Relaxed crystal structures

Mg2MnO4 (P4122), relaxed in r2SCAN:
{"group": "P4_122", "cell": {"a": 5.898, "c": 8.22}, "sites": [["Mg", "4c", 0.2495, 0.2495, 0.375], ["Mg", "4a", 0, 0.2537, 0], ["Mn", "4b", 0.5, 0.2505, 0], ["O", "8d", 0.9658, 0.2688, 0.2509], ["O", "8d", 0.517, 0.2662, 0.2314]]}

MgFe2O4 (P2/c), relaxed in r2SCAN:
{"group": "P2/n", "cell": {"a": 5.901, "b": 5.902, "c": 8.35, "beta": 90.25}, "sites": [["Fe", "4g", 0.0047, 0.7496, 0.3753], ["Fe", "2a", 0, 0, 0], ["Fe", "2e", 0.75, 0.7442, 0.75], ["Mg", "2c", 0, 0.5, 0], ["Mg", "2f", 0.75, 0.2492, 0.25], ["O", "4g", 0.0073, 0.4851, 0.2485], ["O", "4g", 0.0063, 0.0086, 0.2414], ["O", "4g", 0.7432, 0.7557, 0.5065], ["O", "4g", 0.2669, 0.7584, 0.5043]]}

MgFe2O4 (C2221), relaxed in r2SCAN:
{"group": "C222_1", "cell": {"a": 11.825, "b": 11.79, "c": 8.342}, "sites": [["Fe", "8c", 0.1252, 0.1245, 0.1272], ["Fe", "8c", 0.6251, 0.125, 0.1276], ["Fe", "4a", 0.876, 0, 0], ["Fe", "8c", 0.3734, 0.2487, 0.0021], ["Fe", "4b", 0, 0.3767, 0.25], ["Mg", "4a", 0.3745, 0, 0], ["Mg", "4b", 0, 0.8752, 0.25], ["Mg", "8c", 0.2501, 0.3752, 0.25], ["O", "8c", 0.9931, 0.1243, 0.9984], ["O", "8c", 0.256, 0.1289, 0.9973], ["O", "8c", 0.1258, 0.9961, 0.2614], ["O", "8c", 0.1218, 0.2555, 0.2589], ["O", "8c", 0.4962, 0.129, 0.9925], ["O", "8c", 0.7575, 0.125, 1], ["O", "8c", 0.6205, 0.9921, 0.2528], ["O", "8c", 0.6248, 0.2531, 0.2623]]}

Mg5Cr7O16 (C2221), relaxed in r2SCAN:
{"group": "C222_1", "cell": {"a": 11.773, "b": 11.765, "c": 8.347}, "sites": [["Mg", "8c", 0.1251, 0.125, 0.1221], ["Mg", "8c", 0.6248, 0.1263, 0.1238], ["Mg", "4a", 0.875, 0, 0], ["Cr", "4b", 0, 0.8761, 0.25], ["Cr", "8c", 0.3752, 0.2507, -0.0002], ["Cr", "4b", 0, 0.3736, 0.25], ["Cr", "4a", 0.374, 0, 0], ["Cr", "8c", 0.2497, 0.3759, 0.2492], ["O", "8c", 0.9908, 0.1319, 0.9842], ["O", "8c", 0.2619, 0.1259, 0.9876], ["O", "8c", 0.1249, 0.9856, 0.2516], ["O", "8c", 0.1257, 0.2598, 0.2623], ["O", "8c", 0.4882, 0.1244, 0.9881], ["O", "8c", 0.7587, 0.1313, 0.9846], ["O", "8c", 0.6245, 0.9895, 0.2607], ["O", "8c", 0.6252, 0.2615, 0.2625]]}

Mg5Cr7O16 (Cmm2), relaxed in r2SCAN:
{"group": "Cmm2", "cell": {"a": 11.797, "b": 11.777, "c": 8.325}, "sites": [["Mg", "4e", 0, 0.1233, 0], ["Mg", "4d", 0.251, 0, 0.1218], ["Mg", "2a", 0, 0, 0.3788], ["Mg", "2b", 0, 0.5, 0.374], ["Mg", "4e", 0, 0.2483, 0.6227], ["Mg", "4c", 0.25, 0.25, 0.8774], ["Cr", "4d", 0.1241, 0, 0.7524], ["Cr", "4d", 0.3749, 0, 0.748], ["Cr", "4e", 0, 0.3737, -0.0018], ["Cr", "8f", 0.1245, 0.2492, 0.2487], ["Cr", "8f", 0.2501, 0.1256, 0.5001], ["O", "4d", 0.1208, 0, 0.9818], ["O", "4d", 0.3888, 0, 0.9871], ["O", "8f", 0.1157, 0.2579, 0.0155], ["O", "4e", 0, 0.1104, 0.7516], ["O", "4e", 0, 0.3852, 0.7595], ["O", "8f", 0.2499, 0.1141, 0.7385], ["O", "4e", 0, 0.1402, 0.249], ["O", "4e", 0, 0.3637, 0.2379], ["O", "8f", 0.2501, 0.1369, 0.2607], ["O", "4d", 0.1384, 0, 0.511], ["O", "4d", 0.3637, 0, 0.5093], ["O", "8f", 0.1361, 0.2504, 0.4873]]}

Mg5Cr7O16 (C2221), relaxed in r2SCAN+U:
{"group": "C222_1", "cell": {"a": 11.791, "b": 11.776, "c": 8.359}, "sites": [["Mg", "8c", 0.1253, 0.1252, 0.1221], ["Mg", "8c", 0.6246, 0.1265, 0.124], ["Mg", "4a", 0.875, 0, 0], ["Cr", "4b", 0, 0.8765, 0.25], ["Cr", "8c", 0.3751, 0.251, -0.0002], ["Cr", "4b", 0, 0.374, 0.25], ["Cr", "4a", 0.3742, 0, 0], ["Cr", "8c", 0.2499, 0.376, 0.2489], ["O", "8c", 0.991, 0.1317, 0.9842], ["O", "8c", 0.2619, 0.1259, 0.9874], ["O", "8c", 0.1249, 0.9862, 0.2519], ["O", "8c", 0.1257, 0.26, 0.2622], ["O", "8c", 0.4883, 0.1246, 0.9881], ["O", "8c", 0.7586, 0.131, 0.985], ["O", "8c", 0.6246, 0.9896, 0.2607], ["O", "8c", 0.6251, 0.2617, 0.2626]]}
